Relaxed structures from a DFT study of RuO4 adsorbed on amorphous Si2N2O with 1.7 NH2, 3.4 OH and 3.4 NH per nm²

They can include metastable forms and reference structures, such as a clean host or a free molecule. Learned potentials proposed many of the starting structures, and made any amorphous part.

A slab (H24N38O22RuSi35), relaxed in r2SCAN+rVV10 with the first 43 atoms held:
120
Lattice="10.922 0 0 0.0679 10.7905 0 0 0 29" pbc="T T F"
H 0.708 9.594 5
H 10.115 7.177 5.79
N 0.896 10.101 5.853
H 7.609 5.787 5.981
H 4.85 7.588 6.139
H 3.106 3.447 6.18
H 0.412 4.178 6.151
H 6.426 8.573 6.28
H 3.903 5.499 6.486
H 7.761 3.693 6.649
O 9.733 1.228 6.785
H 4.053 0.94 6.923
N 7.094 8.241 6.956
Si 10.594 10.637 6.956
N 2.712 3.195 7.079
Si 4.576 6.609 7.206
Si 7.427 6.565 7.23
Si 10.137 7.73 7.165
N 9.49 9.339 7.226
N 7.232 0.273 7.261
Si 1.631 9.395 7.302
H 3.095 9.39 7.338
N 7.762 3.068 7.436
Si 1.142 3.917 7.402
H 6.286 0.528 7.525
Si 8.35 1.5 7.583
N 0.922 7.84 7.628
Si 3.59 1.934 7.909
Si 7.85 9.495 7.861
N 6.018 6.035 8.082
N 8.939 6.819 8.06
N 0.775 10.541 8.269
N 3.588 7.161 8.469
O 0.424 2.97 8.571
N 1.164 5.246 8.554
Si 1.85 6.815 8.665
O 4.874 2.335 8.835
O 2.588 1.441 9.069
Si 8.107 3.356 9.133
N 8.503 1.684 9.304
N 9.365 4.446 9.44
Si 9.002 6.091 9.548
Si 0.161 4.258 9.594
Si 1.458 0.441 9.608
N 7.651 9.657 9.614
Si 6.162 5.467 9.73
N 6.686 3.828 9.954
Si 3.834 7.179 10.188
Si 7.763 0.537 10.254
Si 5.566 2.565 10.291
O 10.338 6.607 10.287
N 2.103 7.257 10.347
O 2.451 10.036 10.268
N 7.523 6.311 10.387
O 4.796 5.893 10.499
N 0.432 1.042 10.885
N 6.264 1.105 10.966
O 4.388 8.38 11.137
Si 1.805 8.783 11.064
N 0.134 9.109 11.066
O 4.599 3.36 11.306
N 0.423 4.018 11.321
Si 7.956 9.213 11.331
Si 10.425 7.641 11.546
N 8.797 10.731 11.535
Si 10.465 10.614 11.677
Si 0.834 2.416 11.869
Si 8.005 6.418 12.028
N 8.828 7.917 11.971
N 2.452 2.23 12.334
N 6.637 9.338 12.438
Si 5.926 0.185 12.46
Si 3.681 3.374 12.61
Si 10.745 5.072 12.704
N 8.984 5.154 12.747
N 0.364 6.74 12.697
N 2.304 8.684 12.716
Si 3.981 8.982 12.656
N 4.311 10.689 12.763
O 3.175 4.82 13.114
O 10.903 2.146 13.264
N 6.881 6.455 13.29
O 10.725 10.468 13.303
Si 3.244 1.131 13.426
O 6.609 1.029 13.689
Si 6.435 8.094 13.721
Si 1.367 7.677 13.772
N 4.36 2.429 13.899
O 6.748 3.743 13.888
N 4.761 8.2 13.939
Si 7.71 5.051 13.975
Si 0.329 0.874 14.23
N 0.601 4.572 14.152
Si 6.012 2.372 14.393
H 4.234 7.44 14.364
N 2.012 0.679 14.527
H 0.318 3.688 14.546
Si 2.236 5.016 14.466
H 10.771 9.093 14.509
N 2.335 6.682 14.784
O 0.483 8.473 14.893
O 7.299 8.519 15.046
H 2.28 10.757 15.221
H 3.312 3.377 15.467
H 7.706 7.79 15.526
N 8.296 5.228 15.565
H 9.541 0.866 15.655
O 10.498 0.962 15.658
O 2.804 4.162 15.734
H 9.247 5.555 15.676
O 5.277 5.718 15.666
H 2.183 6.923 15.758
N 6.319 2.193 16.061
H 8.102 4.486 16.224
H 6.303 1.251 16.426
H 5.913 2.826 16.735
Ru 5.006 5.877 17.322
O 3.549 6.677 17.597
O 5.007 4.351 18.045
O 6.258 6.789 17.977

A slab (H24N38O22RuSi35), relaxed in r2SCAN+rVV10 with the first 43 atoms held:
120
Lattice="10.922 0 0 0.0679 10.7905 0 0 0 29" pbc="T T F"
H 0.708 9.594 5
H 10.115 7.177 5.79
N 0.896 10.101 5.853
H 7.609 5.787 5.981
H 4.85 7.588 6.139
H 3.106 3.447 6.18
H 0.412 4.178 6.151
H 6.426 8.573 6.28
H 3.903 5.499 6.486
H 7.761 3.693 6.649
O 9.733 1.228 6.785
H 4.053 0.94 6.923
N 7.094 8.241 6.956
Si 10.594 10.637 6.956
N 2.712 3.195 7.079
Si 4.576 6.609 7.206
Si 7.427 6.565 7.23
Si 10.137 7.73 7.165
N 9.49 9.339 7.226
N 7.232 0.273 7.261
Si 1.631 9.395 7.302
H 3.095 9.39 7.338
N 7.762 3.068 7.436
Si 1.142 3.917 7.402
H 6.286 0.528 7.525
Si 8.35 1.5 7.583
N 0.922 7.84 7.628
Si 3.59 1.934 7.909
Si 7.85 9.495 7.861
N 6.018 6.035 8.082
N 8.939 6.819 8.06
N 0.775 10.541 8.269
N 3.588 7.161 8.469
O 0.424 2.97 8.571
N 1.164 5.246 8.554
Si 1.85 6.815 8.665
O 4.874 2.335 8.835
O 2.588 1.441 9.069
Si 8.107 3.356 9.133
N 8.503 1.684 9.304
N 9.365 4.446 9.44
Si 9.002 6.091 9.548
Si 0.161 4.258 9.594
Si 1.46 0.439 9.609
N 7.652 9.657 9.61
Si 6.164 5.467 9.731
N 6.686 3.829 9.954
Si 3.833 7.176 10.188
Si 7.764 0.538 10.253
Si 5.565 2.567 10.291
O 10.34 6.605 10.286
N 2.103 7.254 10.347
O 2.454 10.034 10.27
N 7.523 6.312 10.391
O 4.796 5.891 10.499
N 0.434 1.04 10.884
N 6.262 1.105 10.962
O 4.386 8.374 11.141
Si 1.808 8.78 11.066
N 0.138 9.107 11.062
O 4.596 3.359 11.306
N 0.42 4.015 11.322
Si 7.963 9.212 11.321
Si 10.43 7.639 11.545
N 8.801 10.729 11.529
Si 10.469 10.611 11.675
Si 0.833 2.414 11.871
Si 8.008 6.422 12.034
N 8.833 7.919 11.967
N 2.452 2.223 12.335
N 6.638 9.339 12.418
Si 5.924 0.182 12.452
Si 3.68 3.368 12.611
Si 10.737 5.07 12.706
N 8.978 5.154 12.749
N 0.363 6.737 12.699
N 2.306 8.673 12.72
Si 3.98 8.975 12.661
N 4.312 10.68 12.764
O 3.17 4.81 13.12
O 10.902 2.136 13.263
N 6.893 6.475 13.308
O 10.728 10.457 13.299
Si 3.244 1.124 13.426
O 6.609 1.02 13.683
Si 6.447 8.122 13.711
O 6.748 3.735 13.827
Si 1.369 7.665 13.778
N 4.365 2.42 13.896
N 4.766 8.192 13.945
Si 7.696 5.049 13.975
N 0.592 4.562 14.148
Si 0.329 0.863 14.228
H 4.256 7.397 14.322
Si 6.024 2.376 14.37
N 2.013 0.668 14.525
Si 2.225 4.995 14.471
H 10.76 9.066 14.532
H 0.294 3.692 14.559
N 2.332 6.663 14.792
O 0.497 8.466 14.904
O 7.345 8.643 14.976
H 2.279 10.74 15.213
H 3.312 3.356 15.454
O 5.16 5.648 15.531
H 9.536 0.836 15.64
N 8.185 5.148 15.6
O 10.492 0.947 15.654
O 2.764 4.11 15.729
H 8.997 5.705 15.829
H 2.172 6.902 15.765
H 7.298 8.131 15.79
N 6.372 2.233 16.033
H 8.185 4.284 16.128
H 6.319 1.311 16.441
H 6.055 2.924 16.699
Ru 5.206 6.02 17.172
O 6.385 7.2 17.446
O 3.709 6.64 17.627
O 5.55 4.629 18.066

A slab (H24N38O22RuSi35), relaxed in r2SCAN+rVV10 with the first 43 atoms held:
120
Lattice="10.922 0 0 0.0679 10.7905 0 0 0 29" pbc="T T F"
H 0.708 9.594 5
H 10.115 7.177 5.79
N 0.896 10.101 5.853
H 7.609 5.787 5.981
H 4.85 7.588 6.139
H 3.106 3.447 6.18
H 0.412 4.178 6.151
H 6.426 8.573 6.28
H 3.903 5.499 6.486
H 7.761 3.693 6.649
O 9.733 1.228 6.785
H 4.053 0.94 6.923
N 7.094 8.241 6.956
Si 10.594 10.637 6.956
N 2.712 3.195 7.079
Si 4.576 6.609 7.206
Si 7.427 6.565 7.23
Si 10.137 7.73 7.165
N 9.49 9.339 7.226
N 7.232 0.273 7.261
Si 1.631 9.395 7.302
H 3.095 9.39 7.338
N 7.762 3.068 7.436
Si 1.142 3.917 7.402
H 6.286 0.528 7.525
Si 8.35 1.5 7.583
N 0.922 7.84 7.628
Si 3.59 1.934 7.909
Si 7.85 9.495 7.861
N 6.018 6.035 8.082
N 8.939 6.819 8.06
N 0.775 10.541 8.269
N 3.588 7.161 8.469
O 0.424 2.97 8.571
N 1.164 5.246 8.554
Si 1.85 6.815 8.665
O 4.874 2.335 8.835
O 2.588 1.441 9.069
Si 8.107 3.356 9.133
N 8.503 1.684 9.304
N 9.365 4.446 9.44
Si 9.002 6.091 9.548
Si 0.161 4.258 9.594
Si 1.458 0.44 9.608
N 7.651 9.657 9.614
Si 6.162 5.467 9.73
N 6.686 3.828 9.954
Si 3.834 7.178 10.187
Si 7.764 0.537 10.254
Si 5.566 2.565 10.291
O 10.339 6.606 10.286
N 2.103 7.256 10.347
O 2.452 10.036 10.268
N 7.523 6.311 10.388
O 4.796 5.893 10.499
N 0.433 1.042 10.884
N 6.264 1.105 10.966
O 4.388 8.379 11.137
Si 1.806 8.782 11.064
N 0.135 9.109 11.066
O 4.599 3.36 11.307
N 0.423 4.017 11.321
Si 7.958 9.213 11.329
Si 10.427 7.641 11.545
N 8.798 10.731 11.534
Si 10.466 10.614 11.676
Si 0.835 2.415 11.869
Si 8.007 6.418 12.029
N 8.83 7.917 11.97
N 2.453 2.228 12.333
N 6.638 9.338 12.435
Si 5.926 0.184 12.458
Si 3.681 3.373 12.611
Si 10.745 5.071 12.703
N 8.984 5.153 12.745
N 0.364 6.739 12.697
N 2.305 8.682 12.717
Si 3.982 8.98 12.657
N 4.312 10.687 12.762
O 3.174 4.818 13.117
O 10.903 2.145 13.264
N 6.887 6.458 13.295
O 10.726 10.467 13.302
Si 3.245 1.129 13.425
O 6.61 1.027 13.688
Si 6.439 8.097 13.72
Si 1.368 7.675 13.772
N 4.361 2.427 13.899
O 6.746 3.74 13.872
N 4.764 8.199 13.939
Si 7.71 5.046 13.973
Si 0.33 0.873 14.23
N 0.599 4.57 14.152
Si 6.014 2.372 14.387
H 4.24 7.437 14.364
N 2.013 0.677 14.526
H 0.315 3.688 14.547
Si 2.234 5.013 14.468
H 10.773 9.093 14.508
N 2.335 6.679 14.786
O 0.484 8.472 14.892
O 7.308 8.538 15.036
H 2.281 10.755 15.22
H 3.31 3.373 15.467
H 7.696 7.817 15.543
N 8.284 5.2 15.569
O 5.269 5.689 15.64
H 9.542 0.858 15.654
O 10.499 0.96 15.658
O 2.795 4.153 15.736
H 9.223 5.553 15.697
H 2.185 6.923 15.76
N 6.329 2.202 16.054
H 8.11 4.43 16.202
H 6.325 1.26 16.421
H 5.917 2.831 16.73
Ru 5.049 5.893 17.299
O 3.6 6.701 17.592
O 6.322 6.821 17.889
O 5.065 4.388 18.063

A slab (H24N38O22RuSi35), relaxed in r2SCAN+rVV10 with the first 43 atoms held:
120
Lattice="10.922 0 0 0.0679 10.7905 0 0 0 29" pbc="T T F"
H 0.708 9.594 5
H 10.115 7.177 5.79
N 0.896 10.101 5.853
H 7.609 5.787 5.981
H 4.85 7.588 6.139
H 3.106 3.447 6.18
H 0.412 4.178 6.151
H 6.426 8.573 6.28
H 3.903 5.499 6.486
H 7.761 3.693 6.649
O 9.733 1.228 6.785
H 4.053 0.94 6.923
N 7.094 8.241 6.956
Si 10.594 10.637 6.956
N 2.712 3.195 7.079
Si 4.576 6.609 7.206
Si 7.427 6.565 7.23
Si 10.137 7.73 7.165
N 9.49 9.339 7.226
N 7.232 0.273 7.261
Si 1.631 9.395 7.302
H 3.095 9.39 7.338
N 7.762 3.068 7.436
Si 1.142 3.917 7.402
H 6.286 0.528 7.525
Si 8.35 1.5 7.583
N 0.922 7.84 7.628
Si 3.59 1.934 7.909
Si 7.85 9.495 7.861
N 6.018 6.035 8.082
N 8.939 6.819 8.06
N 0.775 10.541 8.269
N 3.588 7.161 8.469
O 0.424 2.97 8.571
N 1.164 5.246 8.554
Si 1.85 6.815 8.665
O 4.874 2.335 8.835
O 2.588 1.441 9.069
Si 8.107 3.356 9.133
N 8.503 1.684 9.304
N 9.365 4.446 9.44
Si 9.002 6.091 9.548
Si 0.161 4.258 9.594
Si 1.454 0.444 9.609
N 7.651 9.659 9.616
Si 6.159 5.465 9.726
N 6.685 3.828 9.954
Si 3.833 7.182 10.187
Si 7.763 0.539 10.258
Si 5.565 2.564 10.294
O 10.333 6.608 10.295
N 2.102 7.26 10.346
O 2.445 10.038 10.271
N 7.522 6.31 10.376
O 4.795 5.896 10.498
N 0.427 1.043 10.887
N 6.266 1.109 10.976
O 4.389 8.385 11.133
Si 1.798 8.784 11.065
N 0.126 9.111 11.072
O 4.601 3.364 11.309
N 0.423 4.019 11.324
Si 7.955 9.216 11.331
N 8.793 10.733 11.542
Si 10.418 7.644 11.554
Si 10.461 10.617 11.685
Si 0.832 2.415 11.874
Si 7.998 6.41 12.013
N 8.817 7.914 11.977
N 2.453 2.227 12.324
N 6.638 9.34 12.445
Si 5.932 0.194 12.478
Si 3.671 3.379 12.604
Si 3.977 8.99 12.649
Si 10.755 5.08 12.704
N 8.994 5.168 12.75
N 0.367 6.748 12.699
N 2.302 8.691 12.715
N 4.315 10.693 12.761
O 3.167 4.825 13.107
N 6.836 6.419 13.24
O 10.913 2.146 13.277
O 10.721 10.471 13.311
Si 3.246 1.132 13.421
O 6.597 1.048 13.712
Si 6.421 8.059 13.68
Si 1.37 7.684 13.775
N 4.352 2.438 13.897
O 6.834 3.703 13.864
N 4.758 8.185 13.921
Si 7.72 5.057 13.957
Si 0.335 0.87 14.245
N 0.597 4.584 14.159
Si 5.99 2.406 14.397
H 4.211 7.466 14.392
N 2.022 0.678 14.52
H 0.339 3.678 14.521
Si 2.238 5.021 14.469
H 10.775 9.1 14.509
N 2.345 6.69 14.781
O 0.485 8.478 14.896
O 7.312 8.387 15.027
H 2.302 10.781 15.235
H 7.772 7.606 15.38
H 3.394 3.437 15.454
N 8.281 5.397 15.53
O 10.534 0.954 15.681
O 2.798 4.155 15.719
H 9.282 5.464 15.667
H 9.638 0.611 15.785
H 2.207 6.93 15.758
O 5.347 10.153 16.001
N 6.078 2.458 16.093
H 7.824 5.002 16.338
O 8.095 10.619 16.451
H 6.958 2.458 16.584
H 5.343 2.087 16.674
Ru 6.637 10.038 17.083
O 6.786 8.483 17.713
O 6.178 0.242 18.387

A slab (H24N38O22RuSi35), relaxed in r2SCAN+rVV10 with the first 43 atoms held:
120
Lattice="10.922 0 0 0.0679 10.7905 0 0 0 29" pbc="T T F"
H 0.708 9.594 5
H 10.115 7.177 5.79
N 0.896 10.101 5.853
H 7.609 5.787 5.981
H 4.85 7.588 6.139
H 3.106 3.447 6.18
H 0.412 4.178 6.151
H 6.426 8.573 6.28
H 3.903 5.499 6.486
H 7.761 3.693 6.649
O 9.733 1.228 6.785
H 4.053 0.94 6.923
N 7.094 8.241 6.956
Si 10.594 10.637 6.956
N 2.712 3.195 7.079
Si 4.576 6.609 7.206
Si 7.427 6.565 7.23
Si 10.137 7.73 7.165
N 9.49 9.339 7.226
N 7.232 0.273 7.261
Si 1.631 9.395 7.302
H 3.095 9.39 7.338
N 7.762 3.068 7.436
Si 1.142 3.917 7.402
H 6.286 0.528 7.525
Si 8.35 1.5 7.583
N 0.922 7.84 7.628
Si 3.59 1.934 7.909
Si 7.85 9.495 7.861
N 6.018 6.035 8.082
N 8.939 6.819 8.06
N 0.775 10.541 8.269
N 3.588 7.161 8.469
O 0.424 2.97 8.571
N 1.164 5.246 8.554
Si 1.85 6.815 8.665
O 4.874 2.335 8.835
O 2.588 1.441 9.069
Si 8.107 3.356 9.133
N 8.503 1.684 9.304
N 9.365 4.446 9.44
Si 9.002 6.091 9.548
Si 0.161 4.258 9.594
Si 1.459 0.439 9.611
N 7.651 9.647 9.606
Si 6.165 5.468 9.737
N 6.68 3.827 9.942
Si 7.757 0.534 10.245
O 10.348 6.657 10.239
Si 3.835 7.168 10.19
Si 5.564 2.567 10.29
N 2.107 7.256 10.347
O 2.445 10.027 10.264
N 7.521 6.296 10.409
O 4.784 5.87 10.492
N 0.418 1.033 10.873
N 6.259 1.101 10.935
O 4.408 8.358 11.142
Si 1.794 8.777 11.068
N 0.125 9.103 11.078
N 0.488 4.016 11.293
Si 7.954 9.202 11.329
O 4.621 3.32 11.351
N 8.794 10.721 11.511
Si 10.4 7.63 11.552
Si 10.459 10.607 11.674
Si 0.829 2.406 11.851
N 8.8 7.902 11.986
Si 8.026 6.345 12.082
N 2.438 2.196 12.307
Si 5.907 0.23 12.441
N 6.628 9.393 12.41
N 9.114 5.123 12.486
Si 3.664 3.331 12.63
Si 3.995 8.985 12.647
Si 10.809 5.088 12.655
N 0.399 6.765 12.694
N 2.32 8.698 12.711
N 4.299 10.692 12.744
O 3.203 4.799 13.114
O 10.886 2.157 13.238
N 6.853 6.539 13.3
O 10.674 10.474 13.305
Si 3.186 1.092 13.425
O 6.567 1.132 13.641
Si 6.463 8.22 13.724
Si 1.397 7.692 13.772
O 6.357 3.888 13.941
N 4.253 2.372 13.953
N 4.783 8.245 13.958
N 0.64 4.588 14.126
Si 0.274 0.891 14.223
Si 5.895 2.39 14.433
H 4.282 7.486 14.413
N 1.949 0.641 14.511
H 0.314 3.724 14.532
Si 2.274 5.015 14.47
Si 6.97 5.282 14.462
H 10.791 9.105 14.507
N 2.369 6.688 14.766
O 0.513 8.494 14.895
O 7.385 8.758 14.944
O 8.519 5.031 15.029
H 2.205 10.725 15.213
H 3.29 3.372 15.519
H 9.487 1.042 15.647
O 10.448 1.007 15.647
H 2.36 6.952 15.744
O 2.82 4.189 15.751
H 10.582 5.834 15.791
H 7.347 8.329 15.814
O 6.469 5.842 15.92
N 6.317 2.217 16.059
H 6.364 1.307 16.489
N 10.102 6.267 16.584
H 6.16 2.945 16.739
H 10.352 7.244 16.7
Ru 8.289 5.775 16.761
O 7.926 7.364 17.344
O 8.168 4.61 17.944

A slab (H24N38O22RuSi35), relaxed in r2SCAN+rVV10 with the first 43 atoms held:
120
Lattice="10.922 0 0 0.0679 10.7905 0 0 0 29" pbc="T T F"
H 0.708 9.594 5
H 10.115 7.177 5.79
N 0.896 10.101 5.853
H 7.609 5.787 5.981
H 4.85 7.588 6.139
H 3.106 3.447 6.18
H 0.412 4.178 6.151
H 6.426 8.573 6.28
H 3.903 5.499 6.486
H 7.761 3.693 6.649
O 9.733 1.228 6.785
H 4.053 0.94 6.923
N 7.094 8.241 6.956
Si 10.594 10.637 6.956
N 2.712 3.195 7.079
Si 4.576 6.609 7.206
Si 7.427 6.565 7.23
Si 10.137 7.73 7.165
N 9.49 9.339 7.226
N 7.232 0.273 7.261
Si 1.631 9.395 7.302
H 3.095 9.39 7.338
N 7.762 3.068 7.436
Si 1.142 3.917 7.402
H 6.286 0.528 7.525
Si 8.35 1.5 7.583
N 0.922 7.84 7.628
Si 3.59 1.934 7.909
Si 7.85 9.495 7.861
N 6.018 6.035 8.082
N 8.939 6.819 8.06
N 0.775 10.541 8.269
N 3.588 7.161 8.469
O 0.424 2.97 8.571
N 1.164 5.246 8.554
Si 1.85 6.815 8.665
O 4.874 2.335 8.835
O 2.588 1.441 9.069
Si 8.107 3.356 9.133
N 8.503 1.684 9.304
N 9.365 4.446 9.44
Si 9.002 6.091 9.548
Si 0.161 4.258 9.594
Si 1.459 0.437 9.606
N 7.648 9.647 9.608
Si 6.16 5.461 9.73
N 6.683 3.824 9.95
Si 7.76 0.53 10.242
Si 3.834 7.17 10.19
Si 5.566 2.563 10.29
O 10.343 6.638 10.264
O 2.445 10.029 10.269
N 7.522 6.285 10.414
N 2.105 7.254 10.35
O 4.787 5.874 10.495
N 0.419 1.034 10.873
N 6.259 1.101 10.936
O 4.403 8.358 11.148
Si 1.796 8.777 11.069
N 0.125 9.103 11.079
O 4.62 3.323 11.35
N 0.479 4.015 11.297
Si 7.953 9.211 11.323
N 8.792 10.728 11.521
Si 10.4 7.637 11.556
Si 10.454 10.609 11.673
Si 0.83 2.398 11.855
N 8.8 7.905 11.989
Si 8.001 6.371 12.073
N 2.439 2.204 12.313
Si 5.909 0.231 12.439
N 6.628 9.391 12.414
N 9.121 5.12 12.503
Si 3.667 3.338 12.631
Si 10.86 5.088 12.648
N 0.389 6.769 12.706
N 2.318 8.696 12.716
Si 3.994 8.987 12.653
N 4.301 10.695 12.748
O 3.206 4.805 13.121
O 10.885 2.153 13.242
N 6.868 6.542 13.317
O 10.687 10.469 13.303
Si 3.193 1.097 13.426
O 6.57 1.13 13.644
Si 6.46 8.228 13.728
Si 1.396 7.697 13.783
N 4.26 2.381 13.953
O 6.388 3.886 13.954
N 4.783 8.25 13.967
N 0.65 4.582 14.124
Si 0.28 0.884 14.224
Si 5.903 2.389 14.434
H 4.289 7.48 14.411
N 1.956 0.647 14.515
H 0.323 3.714 14.52
Si 2.28 5.019 14.481
Si 6.968 5.288 14.488
H 10.786 9.103 14.518
N 2.366 6.691 14.777
O 0.508 8.492 14.906
O 7.388 8.76 14.953
O 8.496 5.096 15.121
H 2.216 10.731 15.216
H 3.3 3.374 15.516
H 9.488 1.031 15.639
O 10.449 0.995 15.647
O 2.826 4.187 15.757
H 2.351 6.956 15.754
H 7.295 8.377 15.837
O 6.379 5.85 15.919
H 10.437 5.925 15.948
N 6.312 2.205 16.064
H 6.353 1.289 16.481
N 9.945 6.331 16.744
H 6.132 2.921 16.751
Ru 8.125 5.812 16.859
H 10.174 7.311 16.871
O 7.754 7.404 17.452
O 7.995 4.653 18.044
